Relaxed structures: InRu on amorphous HfO2

The learned potential PET-MAD made the oxide and the electrode by melting and quenching. DFT then relaxed the atoms toward forces of 0.1 eV/Å.

A periodic stack of oxide and electrode (Hf42In31O84Ru30), relaxed in r2SCAN:
187
Lattice="10.5 0 0 0 10.5 0 0 0 27.2226" pbc="T T T"
Hf 4.871 0.191 0.214
O 8.155 2.761 0.192
Hf 3.706 5.626 0.209
O 9.82 9.905 0.235
O 6.771 9.795 0.655
Hf 6.662 6.672 1.034
O 0.595 2.118 1.068
O 10.288 7.599 1.345
O 3.014 4.22 1.545
O 10.49 4.619 1.527
O 4.204 9.478 1.61
O 5.257 5.502 1.67
O 2.944 6.882 1.695
O 1.464 9.995 1.806
O 5.58 1.244 2.009
O 8.463 0.644 2.064
O 8.204 6.246 2.309
Hf 10.052 9.5 2.33
Hf 1.452 3.366 2.469
O 6.202 7.866 2.631
Hf 6.617 9.847 2.729
Hf 10.306 6.174 2.815
Hf 2.793 8.736 2.752
Hf 3.744 5.521 3.216
O 8.395 8.765 3.25
O 2.473 1.873 3.474
Hf 4.478 1.698 3.599
O 1.696 5.159 3.563
O 0.765 7.949 3.601
Hf 8.729 1.804 3.732
O 4.657 3.711 3.73
O 10.452 2.99 3.905
O 10.163 0.239 4.024
O 3.72 7.381 4.11
O 5.048 10.253 4.055
Hf 7.529 7.117 4.18
O 7.594 3.339 4.283
O 7.545 0.343 4.613
O 9.217 5.816 4.552
O 5.95 5.889 4.636
O 2.24 9.881 4.569
Hf 1.206 1.26 5.096
Hf 5.886 3.97 5.4
O 5.337 1.909 5.5
O 6.388 8.329 5.454
Hf 1.097 8.51 5.596
Hf 9.281 4.075 5.683
O 9.484 1.914 5.837
O 9.555 8.415 5.802
Hf 4.447 7.266 5.991
Hf 5.865 10.322 5.972
O 4.075 5.056 6.095
Hf 9.058 10.3 6.07
O 2.133 2.589 6.24
O 2.398 7.246 6.404
O 0.615 10.365 6.516
O 7.516 4.328 6.686
O 0.314 4.693 6.679
O 4.376 9.231 6.764
Hf 2.256 4.419 6.999
O 7.458 10.425 7.268
In 3.437 10.356 8.425
In 7.41 4.332 8.892
In 4.441 2.675 9.111
In 4.194 6.352 9.095
In 7.007 7.391 9.277
In 0.827 2.331 9.41
In 1.106 9.095 9.426
In 7.868 10.445 9.617
Ru 2.503 4.338 9.709
In 10.168 5.112 10.102
Ru 8.756 2.595 10.422
Ru 9.364 8.1 10.504
Ru 1.693 6.706 10.875
In 5.163 0.358 10.965
Ru 6.446 2.786 10.974
Ru 10.088 0.453 11.098
Ru 6.078 5.324 11.13
In 2.196 0.871 11.773
Ru 3.792 5.559 11.762
Ru 3.845 2.912 11.99
Ru 7.623 6.972 11.98
In 3.769 8.421 11.963
Ru 1.59 4.347 12.187
Ru 0.951 8.822 12.211
Ru 10.324 2.727 12.383
Ru 10.136 6.72 12.528
In 7.66 1.202 12.771
Ru 8.943 9.142 12.78
In 8.269 4.423 12.852
Ru 2.096 6.666 13.45
Ru 0.019 0.537 13.582
Ru 5.846 3.493 13.655
In 5.562 6.323 13.778
Ru 3.452 4.396 14.105
Ru 1.924 2.33 14.201
Ru 6.941 8.697 14.225
Ru 2.27 9.967 14.172
In 4.474 1.163 14.334
Ru 8.409 6.818 14.482
In 0.425 4.887 14.71
Ru 4.365 8.715 14.675
Ru 9.461 2.541 14.844
In 0.156 8.359 14.958
Ru 8.421 0.23 15.115
Ru 6.91 2.31 15.498
Ru 7.88 4.801 15.719
In 3.111 6.617 15.942
Ru 5.222 4.811 16.05
Ru 6.113 10.174 16.087
In 0.628 0.819 16.301
In 3.053 3.042 16.58
In 6.295 7.305 16.599
In 3.276 9.615 16.97
In 9.338 6.723 17.212
In 9.774 3.617 17.384
In 8.34 9.579 17.65
In 5.111 1.379 17.916
In 6.868 3.71 18.082
In 4.235 5.342 18.595
In 1.287 5.662 18.575
In 0.828 8.84 18.576
O 5.01 1.129 20.141
O 8.171 10.498 20.453
O 0.169 1.58 20.572
O 6.203 8.439 20.696
O 0.198 4.904 20.777
O 4.679 6.215 21.029
Hf 6.333 10.345 21.12
Hf 10.023 10.357 21.109
O 2.858 3.829 21.161
Hf 0.95 3.116 21.494
O 7.433 5.445 21.579
Hf 4.303 2.124 21.745
Hf 9.367 5.983 21.693
O 9.869 7.959 21.67
Hf 6.169 7.066 22.037
O 2.392 1.616 22.114
O 1.344 9.75 22.087
O 6.395 1.663 22.326
O 9.036 3.224 22.347
O 5.162 3.88 22.322
Hf 3.641 5.237 22.389
O 4.529 0.012 22.523
Hf 7.12 3.579 22.706
O 1.926 6.192 22.935
Hf 1.028 7.991 22.956
O 6.84 9.61 23.049
O 9.473 0.286 23.108
Hf 2.726 0.131 23.413
O 0.744 3.223 23.505
O 10.028 5.853 23.534
O 7.808 7.194 23.494
O 4.829 6.855 23.604
O 2.698 8.66 23.932
O 4.347 1.837 24.124
Hf 9.587 2.143 24.08
Hf 8.509 9.034 24.111
O 3.067 4.234 24.17
Hf 6.043 0.62 24.258
O 7.481 2.318 24.446
O 6.958 4.737 24.389
O 10.479 8.549 24.497
Hf 1.18 5.005 24.629
O 1.924 1.058 25.035
Hf 8.513 5.963 25.08
O 9.425 3.965 25.225
Hf 4.059 7.806 25.159
O 7.749 10.361 25.338
O 4.802 9.768 25.486
Hf 3.238 2.734 25.551
O 2.715 6.385 25.796
O 8.527 7.832 25.926
O 9.988 1.512 26.041
Hf 6.71 3.554 26.102
O 10.498 6.043 26.08
O 1.524 3.708 26.218
O 6.1 1.516 26.375
O 4.719 3.955 26.427
O 1.709 9.097 26.528
Hf 0.042 8 26.613
O 7.503 5.335 26.841
O 5.125 7.06 26.78
Hf 1.267 0.479 26.999
Hf 10.094 3.492 27.108
Hf 8.155 0.698 27.168
O 3.204 1.336 27.209

A periodic stack of oxide and electrode (Hf42In31O84Ru30), relaxed in r2SCAN:
187
Lattice="10.5 0 0 0 10.5 0 0 0 26.7537" pbc="T T T"
Hf 7.578 0.386 0.263
O 4.753 1.418 0.306
O 9.454 8.062 0.285
O 7.314 2.29 0.726
O 1.087 5.989 0.901
Hf 2.647 7.648 0.852
O 3.897 9.34 1.067
O 9.383 10.426 1.212
O 4.009 3.603 1.305
O 2.307 1.436 1.552
O 9.663 3.483 1.592
O 7.026 6.976 1.735
Hf 5.573 8.47 1.674
Hf 0.263 1.563 1.778
O 6.24 4.361 1.79
O 4.157 6.819 1.944
O 6.604 10.235 2.041
O 1.498 8.519 2.193
Hf 4.192 1.741 2.262
Hf 10.025 8.603 2.332
Hf 0.232 4.99 2.549
Hf 7.686 3.183 2.563
O 9.479 6.607 2.641
Hf 4.341 4.974 2.715
O 2.268 5.106 3.146
O 0.486 0.198 3.291
O 6.162 1.949 3.345
O 8.751 1.6 3.437
O 0.677 2.914 3.43
O 3.607 0.353 3.624
Hf 7.569 6.754 3.715
O 8.491 8.824 3.729
O 5.951 8.264 3.839
O 3.796 3.088 3.875
O 8.275 4.663 3.917
Hf 7.246 0.183 3.964
O 5.664 5.46 4.224
O 0.459 8.117 4.356
Hf 2 9.743 4.426
O 3.081 7.977 4.724
Hf 2.03 3.685 4.765
O 0.374 5.21 4.788
Hf 10.23 1.373 5.012
O 5.79 0.086 5.343
Hf 4.126 1.358 5.438
O 1.996 1.786 5.406
Hf 1.622 6.711 5.394
O 8.644 0.108 5.516
O 8.582 6.852 5.484
Hf 4.833 8.664 5.596
O 2.953 5.213 5.834
Hf 9.549 8.757 5.786
Hf 8.895 4.768 5.882
O 0.571 10.164 5.854
O 9.813 3.015 6.01
O 3.345 10.088 6.033
Hf 5.21 5.013 6.14
O 4.527 3.035 6.463
O 7.089 4.561 6.548
O 5.135 6.954 6.524
O 0.655 7.513 6.894
In 7.925 8.926 8.441
In 3.25 3.039 8.484
In 4.948 8.944 8.621
In 1.464 7.527 8.93
In 0.577 4.558 9.487
In 8.668 6.351 9.715
In 9.116 0.724 9.925
In 4.434 5.851 9.907
In 3.424 0.526 10.237
In 5.991 3.195 10.355
Ru 3.273 8.256 10.721
Ru 6.323 8.199 10.803
In 8.693 3.33 11.235
Ru 8.723 8.752 11.198
In 0.854 9.83 11.216
Ru 0.446 7.04 11.329
Ru 6.748 0.401 11.352
In 2.56 3.213 11.413
Ru 6.786 5.563 11.563
Ru 2.568 5.901 12.175
Ru 4.79 1.791 12.277
Ru 0.294 4.569 12.27
Ru 4.895 9.559 12.374
Ru 4.884 6.965 12.462
Ru 8.89 6.272 12.645
Ru 4.814 4.42 12.831
Ru 8.737 0.241 12.898
In 0.056 2.232 13.434
Ru 6.964 3.269 13.444
Ru 9.875 8.512 13.448
In 2.305 8.349 13.485
Ru 7.271 8.446 13.51
In 2.861 0.784 13.615
Ru 6.421 0.585 13.889
Ru 2.354 3.85 13.982
Ru 6.435 6.005 14.229
Ru 0.776 6.164 14.177
Ru 8.853 4.427 14.437
Ru 3.605 5.996 14.476
Ru 4.919 8.267 14.645
Ru 0.666 10.461 14.69
In 4.817 2.752 15.001
Ru 8.78 7.025 15.083
Ru 8.598 9.706 15.355
In 8.321 1.893 15.48
Ru 0.324 8.33 15.966
In 0.467 4.14 16.052
In 2.999 9.462 16.311
Ru 6.788 7.853 16.4
In 5.832 10.38 16.422
In 2.003 1.704 16.624
In 2.063 6.529 16.701
Ru 3.167 4.1 16.751
In 5.14 5.846 16.789
In 8.013 4.817 17.052
In 10.097 0.269 17.357
In 5.058 2.63 17.941
In 9.154 7.441 17.904
In 1.296 8.714 18.748
In 6.129 8.268 18.865
In 2.58 4.592 19.23
O 6.433 10.38 19.884
Hf 6.92 1.845 20.145
O 8.858 2.085 20.085
Hf 8.214 5.248 20.152
O 1.676 2.982 20.37
O 4.63 2.376 20.57
O 4.406 5.383 20.588
O 4.806 8.227 20.709
O 6.922 3.87 20.816
O 1.895 6.028 20.804
O 9.905 4.663 21.044
O 7.496 6.834 21.004
O 1.029 0.644 21.186
Hf 10.418 2.464 21.261
Hf 2.883 1.751 21.538
Hf 5.425 9.975 21.557
Hf 3.56 6.923 21.658
O 9.855 8.036 21.714
Hf 5.136 4.088 21.85
O 3.635 0.003 22.037
O 6.634 1.307 22.132
Hf 0.399 6.266 22.137
Hf 0.14 9.805 22.411
O 1.877 7.987 22.505
O 9.525 1.017 22.668
Hf 8.092 7.705 22.795
O 3.883 2.851 22.902
O 1.279 2.615 22.964
O 6.528 9.131 22.955
O 3.774 5.365 23.084
O 9.021 5.956 23.201
O 6.281 5.075 23.303
O 4.349 7.727 23.632
O 1.256 5.379 23.681
Hf 7.739 1.409 23.863
O 9.107 9.191 23.896
O 9.144 3.078 23.971
O 1.081 10.236 24.128
Hf 2.648 3.827 24.175
Hf 7.939 4.625 24.429
Hf 2.461 8.404 24.431
O 7.079 7.264 24.606
Hf 0.347 1.97 24.734
O 6.771 2.903 24.841
Hf 4.991 6.006 24.754
O 0.458 7.67 24.787
Hf 5.723 9 24.915
O 6.594 0.312 25.14
O 2.551 1.935 25.083
O 3.879 9.813 25.051
O 9.057 0.791 25.435
O 0.898 3.777 25.524
O 4.196 4.275 25.457
Hf 0.591 5.824 25.671
O 2.714 6.732 25.651
Hf 10.245 9.454 25.693
O 9.088 5.586 25.898
O 6.591 5.176 26.014
O 5.186 7.419 26.281
Hf 2.866 0.538 26.436
O 1.763 9.146 26.352
O 0.713 0.936 26.527
Hf 7.685 6.956 26.593
Hf 5.64 3.398 26.706
O 6.928 8.945 26.711

A periodic stack of oxide and electrode (Hf42In31O84Ru30), relaxed in r2SCAN:
187
Lattice="10.5 0 0 0 10.5 0 0 0 27.0457" pbc="T T T"
O 0.615 0.685 0.042
Hf 2.383 10.149 0.093
O 5.646 0.937 0.205
Hf 0.598 4.59 0.229
Hf 6.022 9.483 0.722
O 9.346 5.913 0.849
O 7.637 2.435 1.09
O 6.676 5.315 1.07
O 9.895 3.351 1.155
O 1.501 6.269 1.206
Hf 9.569 1.213 1.29
O 7.203 7.837 1.259
O 4.104 6.26 1.371
Hf 10.496 7.878 1.405
O 4.44 2.924 1.573
O 2.127 3.841 1.594
O 3.286 0.509 1.669
O 1.842 8.943 1.732
O 9.514 9.639 1.894
Hf 8.274 4.311 2.053
Hf 5.946 1.756 2.177
O 4.944 8.65 2.276
O 6.878 10.455 2.335
Hf 5.876 6.766 2.413
O 0.757 1.474 2.478
Hf 2.703 2.18 2.829
Hf 2.792 5.515 2.926
O 10.202 7.336 3.183
Hf 3.281 9.44 3.21
O 6.76 3.194 3.342
O 8.963 1.265 3.403
O 7.165 5.636 3.559
O 4.617 1.106 3.677
Hf 8.284 9.729 3.674
O 9.296 3.978 3.759
O 2.559 7.606 3.81
O 4.575 6.133 3.943
O 3.664 3.768 3.958
O 2.196 0.28 4.205
O 7.363 8.083 4.16
O 1.345 5.446 4.349
Hf 0.313 1.008 4.424
O 1.489 2.755 4.593
O 10.135 9.54 4.786
Hf 7.895 2.444 4.94
Hf 0.733 7.548 4.938
O 7.177 0.443 5.094
Hf 5.658 4.547 5.053
O 4.419 9.167 5.179
Hf 7.864 6.492 5.255
Hf 10.497 4.28 5.391
Hf 5.098 0.659 5.533
O 5.903 2.607 5.707
O 9.744 2.256 5.759
O 7.694 4.404 5.758
O 9.838 6.284 5.802
Hf 3.993 7.244 5.779
Hf 2.922 3.323 5.996
O 6.07 6.464 6.029
O 4.069 4.943 6.264
O 2.121 7.496 6.347
O 3.629 1.561 6.5
O 1.327 3.981 6.923
In 8.506 3.979 8.667
In 0.136 0.494 8.888
In 3.741 7.149 8.931
In 0.785 4.074 9.244
In 7.468 1.201 9.48
In 7.41 6.579 9.591
Ru 8.63 9.234 9.636
In 0.126 7.503 9.693
In 3.437 0.177 10.187
Ru 6.544 3.874 10.383
In 3.625 3.696 10.465
In 6.045 9.106 10.494
Ru 1.967 5.982 10.788
Ru 1.522 1.889 10.881
Ru 5.105 5.977 11.114
Ru 5.484 1.755 11.238
Ru 3.451 8.064 11.58
In 10.139 10.424 11.66
In 8.58 2.977 11.95
Ru 9.95 5.698 12.2
In 8.545 8.067 12.181
Ru 7.544 0.233 12.253
Ru 1.286 4.064 12.406
Ru 7.317 5.571 12.431
Ru 1.059 7.787 12.415
Ru 2.173 10.223 12.6
Ru 4.749 10.113 12.691
Ru 5.372 3.93 12.796
Ru 3.414 2.061 12.896
Ru 3.343 5.586 13.023
Ru 5.497 7.528 13.005
Ru 0.841 1.812 13.426
Ru 5.883 1.601 13.768
Ru 9.891 3.86 14.227
In 3.082 8.241 14.337
Ru 7.255 3.665 14.518
In 0.932 6.122 14.525
In 7.099 9.242 14.493
In 8.716 1.309 14.56
Ru 5.774 5.696 14.679
In 0.37 9.672 14.667
Ru 2.097 3.528 14.767
In 8.48 6.151 14.932
Ru 2.657 0.891 14.993
Ru 4.563 3.271 15.203
Ru 4.719 10.403 15.352
Ru 5.056 7.961 16.012
Ru 0.506 1.719 16.127
Ru 6.46 1.481 16.243
In 3.503 5.643 16.252
In 9.358 8.216 16.746
In 0.008 4.241 16.917
In 6.454 3.917 17.201
In 2.763 2.675 17.37
In 6.854 9.574 17.448
In 8.743 1.717 17.542
In 6.805 6.628 17.515
In 1.093 10.177 17.782
In 1.024 6.738 17.963
In 3.456 8.502 18.064
In 4.659 0.839 18.312
O 0.715 6.735 20.318
O 3.726 4.46 20.402
O 3.696 7.99 20.371
O 0.55 10.188 20.512
O 0.97 3.053 20.727
O 6.223 6.343 20.738
O 9.083 4.74 20.813
O 6.16 2.776 20.973
Hf 0.516 4.892 21.211
O 8.763 8.391 21.232
Hf 4.079 6.193 21.301
Hf 0.249 8.373 21.31
Hf 7.228 4.62 21.358
Hf 0.309 1.372 21.513
O 6.033 9.946 21.544
O 3.309 1.028 21.748
Hf 4.222 2.997 21.66
Hf 3.951 9.521 21.718
O 8.885 1.32 21.834
Hf 6.941 8.037 21.775
Hf 6.951 1.396 22.412
O 2.335 5.73 22.385
O 1.97 8.98 22.52
O 5.161 4.769 22.606
O 4.823 7.668 22.632
O 7.666 5.976 22.955
O 7.466 3.367 23.096
O 0.112 4.663 23.201
O 10.403 7.537 23.226
O 1.108 1.478 23.333
O 5.139 1.944 23.301
O 3.008 3.293 23.475
O 7.005 8.537 23.684
O 4.275 9.904 23.791
Hf 3.261 1.22 23.927
Hf 1.968 4.862 24.2
Hf 9.404 6.015 24.209
Hf 6.373 4.63 24.263
O 7.287 0.708 24.355
Hf 1.254 8.582 24.401
Hf 4.994 8.178 24.609
O 10.072 9.957 24.582
O 2.984 7.303 24.777
Hf 8.199 9.448 25.055
O 2.044 10.362 25.053
Hf 0.326 1.43 25.223
O 5.722 6.279 25.33
O 8.081 5.013 25.428
O 0.569 5.848 25.487
O 8.901 7.55 25.59
O 1.061 3.322 25.672
O 5.763 3.347 25.776
O 9.122 2.064 25.922
O 3.305 1.706 25.989
O 6.486 8.548 26.031
Hf 7.175 1.762 26.115
O 3.055 5.011 26.106
O 1.287 8.331 26.515
Hf 7.411 6.58 26.656
O 4.043 8.795 26.706
Hf 3.989 3.332 26.767
O 7.99 10.442 26.849
Hf 2.908 6.981 26.872

A periodic stack of oxide and electrode (Hf42In31O84Ru30), relaxed in r2SCAN:
187
Lattice="10.5 0 0 0 10.5 0 0 0 27.2275" pbc="T T T"
O 9.659 0.591 0.057
Hf 5.834 4.531 0.153
O 9.199 8.549 0.235
O 4.879 0.48 0.309
Hf 3.384 2.095 0.427
Hf 3.419 7.23 0.459
O 1.421 1.556 0.766
Hf 7.511 7.359 0.783
O 8.992 3.06 1.049
O 9.296 6.233 1.178
O 7.355 10.349 1.216
O 1.665 6.557 1.331
O 5.666 2.96 1.584
O 4.18 5.733 1.642
O 5.673 7.886 1.618
O 3.32 8.953 1.558
O 6.94 5.489 1.812
O 0.835 9.654 1.845
Hf 7.478 1.886 1.875
O 3.081 3.482 1.913
Hf 5.228 9.92 1.947
Hf 9.353 9.654 2.164
O 3.555 0.984 2.414
Hf 9.065 4.676 2.38
Hf 2.233 5.228 2.74
O 8.108 8.119 2.657
O 0.447 3.948 2.783
O 8.885 0.854 3.061
O 6.051 1.03 3.224
Hf 5.501 6.013 3.208
Hf 2.327 10.043 3.223
O 7.835 3.303 3.258
Hf 4.418 2.702 3.393
O 4.49 9.58 3.896
O 3.594 6.357 4.061
O 1.273 0.975 4.173
O 5.676 4.277 4.234
O 8.7 5.689 4.193
O 9.852 9.173 4.218
O 1.029 5.901 4.316
O 2.792 3.836 4.355
Hf 0.914 2.877 4.481
O 6.08 7.309 4.647
Hf 8.082 7.88 4.625
O 2.22 8.828 4.957
O 9.492 2.578 5.074
O 7.451 9.707 5.133
Hf 5.67 0.387 5.247
Hf 9.045 0.548 5.151
O 4.347 1.795 5.151
Hf 7.537 3.527 5.237
Hf 4.199 8.089 5.395
O 7.22 1.651 5.828
Hf 2.496 5.482 5.825
Hf 9.986 5.545 5.895
Hf 0.549 8.61 6.149
O 0.888 4.05 6.154
O 9.292 7.494 6.17
O 8.364 4.613 6.607
O 4.931 9.523 6.565
O 10.174 10.322 6.578
O 3.744 6.762 6.717
O 1.052 6.626 6.765
In 3.65 4.228 8.19
In 4.502 9.625 8.862
In 1.67 8.485 9.202
In 4.404 1.86 9.727
In 4.596 6.777 9.893
In 1.143 4.52 10.141
In 9.534 2.5 10.391
In 1.58 0.687 10.587
In 9.907 6.894 10.621
Ru 3.804 4.295 10.795
In 6.94 7.26 11.345
Ru 2.443 6.67 11.467
Ru 3.644 9.375 11.699
In 6.057 0.355 11.797
Ru 0.987 8.759 11.908
In 9.182 10.222 11.94
In 5.951 3.794 12.206
Ru 3.451 1.858 12.318
In 8.839 4.771 12.472
Ru 8.016 2.055 12.614
Ru 2.256 4.239 12.699
Ru 4.285 5.85 13.138
Ru 1.896 0.036 13.345
In 0.276 2.228 13.257
Ru 8.614 7.888 13.31
In 0.612 6.42 13.415
Ru 5.538 8.342 13.444
Ru 2.979 8.012 13.776
Ru 6.792 5.986 13.967
Ru 4.289 10.475 13.97
Ru 5.665 2.013 14.171
Ru 7.196 10.296 14.29
Ru 2.988 2.918 14.604
Ru 7.792 3.719 14.784
In 10.067 9.699 14.825
Ru 5.162 4.213 15.219
Ru 2.711 5.527 15.178
Ru 9.092 5.963 15.227
Ru 8.802 1.667 15.335
Ru 4.913 6.9 15.404
Ru 7.298 7.954 15.442
In 0.488 4.026 15.593
Ru 1.384 1.381 15.743
Ru 2.587 9.721 15.686
Ru 0.919 7.577 15.79
Ru 5.19 9.431 16.13
In 4.177 1.465 16.645
Ru 6.965 5.503 16.711
Ru 3.148 7.609 16.995
In 7.564 10.351 17.032
In 6.775 2.719 17.134
In 9.109 7.641 17.427
In 3.778 4.623 17.584
In 9.969 1.786 17.782
In 9.257 4.648 17.907
In 0.914 9.496 17.871
In 5.849 7.601 18.038
In 1.244 6.125 18.174
In 3.828 9.741 18.632
In 2.311 1.903 18.996
In 6.175 4.785 19.309
O 9.101 1.407 19.822
O 0.352 8.893 20.616
Hf 0.059 0.302 20.796
O 7.887 4.21 20.791
O 5.98 2.308 21.242
Hf 7.991 2.281 21.297
O 5.743 5.725 21.344
O 1.681 5.947 21.418
O 3.74 8.024 21.435
O 3.225 4.07 21.51
O 6.344 9.605 21.486
Hf 3.819 6.092 21.782
Hf 0.189 7.281 21.755
O 8.615 7.54 21.785
O 8.902 0.093 21.988
O 3.476 0.8 21.991
O 10.087 2.67 22.178
Hf 1.168 4.061 22.247
Hf 7.681 5.682 22.234
Hf 4.531 9.608 22.235
Hf 4.359 2.61 22.305
O 9.841 5.398 22.506
O 0.878 0.497 22.661
Hf 7.631 9.025 22.812
O 7.722 1.909 23.345
O 0.901 7.956 23.393
O 2.452 2.814 23.543
O 6.9 7.091 23.549
Hf 9.676 1.153 23.72
O 4.96 3.877 23.821
O 3.733 6.414 23.78
O 7.75 4.529 23.878
O 3.224 9.486 23.946
Hf 2.374 0.86 23.989
O 5.762 9.2 23.975
O 1.216 4.809 24.081
O 4.704 1.312 24.157
O 8.697 9.917 24.46
Hf 9.665 4.864 24.624
Hf 2.362 7.753 24.65
Hf 6.465 2.749 24.718
O 9.665 2.761 25.082
O 0.641 0.692 25.177
Hf 3.137 4.431 25.163
Hf 5.778 7.172 25.191
O 9.661 6.721 25.266
Hf 4.904 10.314 25.568
O 6.718 0.9 25.748
O 2.194 6.188 26.047
O 4.138 8.283 25.999
O 2.93 0.508 26.073
O 4.58 5.73 26.207
O 4.528 3.217 26.343
O 2.052 3.258 26.365
O 7.14 3.526 26.377
O 1.408 8.436 26.394
O 6.682 8.652 26.379
Hf 8.102 10.094 26.363
O 6.958 6.156 26.502
O 10.401 4.715 26.627
Hf 0.039 2.741 26.907
Hf 0.161 6.727 26.963
Hf 1.105 10.334 27.018

A periodic stack of oxide and electrode (Hf42In31O84Ru30), relaxed in r2SCAN:
187
Lattice="10.5 0 0 0 10.5 0 0 0 27.2109" pbc="T T T"
Hf 6.519 4.377 0.098
Hf 1.885 1.727 0.257
Hf 0.438 8.947 0.443
O 8.379 5.593 0.603
O 10.38 2.273 0.741
Hf 8.363 1.567 0.752
O 6.376 2.569 1.056
O 0.714 4.879 1.149
O 1.741 10.38 1.075
O 2.006 7.947 1.339
O 6.863 0.115 1.382
O 9.492 10.136 1.417
O 3.051 5.663 1.718
O 7.496 7.67 1.748
O 4.491 9.676 1.724
O 10.185 7.573 1.878
O 6.245 5.003 2.045
O 2.075 2.579 2.088
O 8.553 3.417 2.142
Hf 1.37 6.321 2.549
Hf 0.037 3.38 2.605
Hf 8.089 5.665 2.685
Hf 2.79 9.324 2.69
Hf 8.839 8.814 2.821
O 4.661 1.596 3.054
Hf 6.135 3.196 3.057
Hf 5.904 10.498 3.157
O 10.034 5.284 3.377
O 2.077 0.367 3.79
Hf 2.956 2.418 3.843
O 7.107 1.666 3.917
O 1.962 7.781 3.924
O 10.021 2.111 4.041
O 1.719 4.196 4.002
O 8.388 7.077 4.147
O 7.43 9.548 4.128
O 4.493 9.272 4.177
O 4.529 3.758 4.265
O 7.593 4.469 4.4
O 10.189 9.303 4.388
Hf 0.451 0.662 5.088
O 5.239 6.364 5.408
O 1.828 2.149 5.609
Hf 8.137 2.608 5.551
Hf 9.097 5.863 5.614
Hf 1.032 8.089 5.728
O 0.655 6.076 5.841
Hf 4.725 8.159 5.82
O 8.942 0.712 5.967
Hf 1.343 4.135 5.977
Hf 8.233 9.325 6.027
O 9.715 3.91 6.083
Hf 5.027 4.527 6.101
O 6.337 3.019 6.235
O 9.437 7.774 6.462
O 2.88 8.19 6.526
O 3.152 4.433 6.647
O 6.373 8.957 6.622
O 0.921 9.934 6.624
In 7.502 5.828 8.36
In 2.183 9.784 8.44
In 8.089 2.487 8.776
In 9.182 10.275 9.082
In 4.608 6.606 9.297
In 6.705 8.907 9.385
In 5.33 3.711 9.529
In 1.191 2.159 9.748
In 1.552 5.463 9.89
Ru 2.49 7.987 10.373
In 9.934 7.673 10.495
In 9.319 4.551 10.701
Ru 0.793 10.065 10.737
Ru 7.348 6.758 10.955
Ru 9.357 1.56 11.152
In 5.395 0.843 11.295
Ru 7.169 3.083 11.423
Ru 4.951 8.422 11.434
In 3.158 3.374 11.597
Ru 5.171 5.387 11.796
Ru 2.956 9.96 12.05
Ru 7.435 9.209 12.136
Ru 2.974 6.199 12.297
Ru 1.25 1.398 12.591
Ru 0.472 5.591 12.61
Ru 1.187 8.154 12.669
Ru 9.777 10.03 12.744
Ru 7.697 1.183 12.94
Ru 9.035 7.475 13.1
In 7.545 5.075 13.252
Ru 5.462 3.053 13.409
In 9.935 3.149 13.43
Ru 6.217 7.482 13.419
Ru 3.677 1.446 13.647
Ru 3.564 8.192 13.705
Ru 5.472 9.886 13.704
Ru 2.159 4.014 14.017
Ru 1.879 10.157 14.317
In 4.583 5.48 14.556
Ru 1.885 6.509 14.683
Ru 7.753 9.258 14.67
Ru 9.93 0.807 14.801
In 9.883 5.558 15.187
In 6.722 1.434 15.381
Ru 1.723 1.953 15.368
In 10.385 8.546 15.364
Ru 5.171 8.079 15.757
Ru 3.976 0.244 15.882
In 4.285 2.982 16.12
In 7.515 6.981 16.236
In 2.665 8.488 16.633
Ru 8.781 10.462 16.739
In 1.741 4.46 16.837
In 9.934 2.412 17.105
In 6.223 9.9 17.379
In 4.262 6.013 17.474
In 2.342 0.824 17.949
In 8.941 5.089 18.12
In 0.737 6.97 18.19
In 9.092 10.017 19.275
In 6.108 6.12 19.71
O 1.45 6.392 20.639
O 0.216 0.597 20.658
O 2.464 2.676 20.749
O 9.959 4.247 20.777
O 9.602 8.469 20.837
Hf 1.381 4.452 21.032
O 6.062 8.004 20.998
O 2.695 9.087 21.043
Hf 2.12 0.576 21.111
O 4.587 0.595 21.19
O 7.823 10.155 21.21
O 8.33 2.072 21.315
O 5.944 3.148 21.272
Hf 8.076 4.044 21.293
O 3.541 4.904 21.771
Hf 0.834 7.909 21.753
Hf 4.651 9.14 21.779
Hf 6.531 1.206 21.94
O 7.459 6.019 22.047
Hf 4.062 2.954 22.06
Hf 7.93 8.148 22.137
Hf 9.536 0.468 22.3
O 0.985 9.792 22.84
O 9.721 7.128 22.906
O 2.561 1.378 22.991
O 1.332 4.363 23.016
O 6.132 9.834 23.091
O 8.165 3.982 23.295
O 5.208 1.968 23.435
O 10.229 1.833 23.542
O 1.638 7.092 23.505
O 3.828 8.568 23.53
O 7.768 1.158 23.57
Hf 3.086 5.642 23.59
O 8.936 9.429 23.568
O 5.089 6.091 23.727
Hf 7.095 5.621 24.048
O 3.457 3.645 24.154
O 7.067 7.748 24.173
Hf 1.404 2.726 24.32
Hf 2.299 9.839 24.475
Hf 8.538 2.6 24.765
Hf 10.391 7.274 24.792
Hf 7.42 10.003 24.783
O 6.503 3.779 25.147
Hf 4.96 7.716 25.125
O 10.242 3.571 25.162
Hf 4.866 2.596 25.336
O 8.781 5.969 25.36
O 1.665 0.983 25.485
O 3.444 6.464 25.625
O 1.122 8.794 25.649
O 6.06 0.958 25.676
O 3.895 9.39 25.889
O 0.843 6 26.05
O 8.579 0.819 26.06
O 6.216 6.263 26.231
O 1.937 3.467 26.328
O 9.308 8.371 26.323
O 6.385 8.905 26.342
O 8.279 3.307 26.716
O 4.533 4.158 26.832
Hf 9.965 4.66 26.785
O 3.887 1.523 26.94
Hf 7.724 7.387 26.988
Hf 2.766 5.197 27.063
Hf 5.117 10.434 27.165
